Relaxed structures: I41/amd Sn(100) on P63mc AlN(10-10)

6 cells of Sn(100) on 7 of AlN(10-10), with [010] along [1-21-3]; the film is strained by +0.5% and −3.7% in the plane and +1.2% along its normal. The learned potential PET-MAD placed the film on the substrate, for up to three pairs of terminations. DFT then relaxed up to 6 Å on each side of the interface, with the rest of the substrate held and the rest of the film rigid, and the same atoms of each slab alone.

The strained slab of I41/amd Sn(100) alone (Sn48), relaxed in r2SCAN+rVV10:
48
Lattice="3.1016 4.9718 0 -15.5079 9.9436 0 0 0 22.4" pbc="T T F"
Sn 0.043 0.61 6.908
Sn -2.538 2.274 6.909
Sn 1.573 3.107 6.931
Sn -5.118 3.938 6.907
Sn -1.007 4.77 6.931
Sn -7.702 5.596 6.905
Sn -3.587 6.434 6.932
Sn -10.29 7.247 6.906
Sn -6.171 8.093 6.934
Sn -12.88 8.897 6.907
Sn -8.76 9.744 6.933
Sn -11.349 11.394 6.932
Sn -1.016 1.296 9.665
Sn -3.597 2.959 9.665
Sn 0.144 4.029 9.669
Sn -6.179 4.62 9.664
Sn -2.437 5.691 9.67
Sn -8.765 6.275 9.663
Sn -5.019 7.352 9.671
Sn -11.353 7.927 9.664
Sn -7.605 9.008 9.671
Sn -13.94 9.58 9.664
Sn -10.193 10.659 9.67
Sn -12.78 12.313 9.67
Sn -0.183 0.763 12.648
Sn -2.768 2.42 12.648
Sn -5.353 4.077 12.648
Sn -0.716 4.593 12.644
Sn -7.937 5.734 12.648
Sn -3.3 6.25 12.644
Sn -10.522 7.392 12.648
Sn -5.885 7.907 12.644
Sn -13.106 9.049 12.648
Sn -8.47 9.565 12.644
Sn -11.054 11.222 12.644
Sn -13.639 12.879 12.644
Sn -0.919 1.24 15.543
Sn -3.503 2.897 15.543
Sn 0.015 4.109 15.536
Sn -6.088 4.554 15.543
Sn -2.57 5.766 15.536
Sn -8.673 6.211 15.543
Sn -5.154 7.424 15.536
Sn -11.257 7.869 15.543
Sn -7.739 9.081 15.536
Sn -13.842 9.526 15.543
Sn -10.323 10.738 15.536
Sn -12.908 12.396 15.536
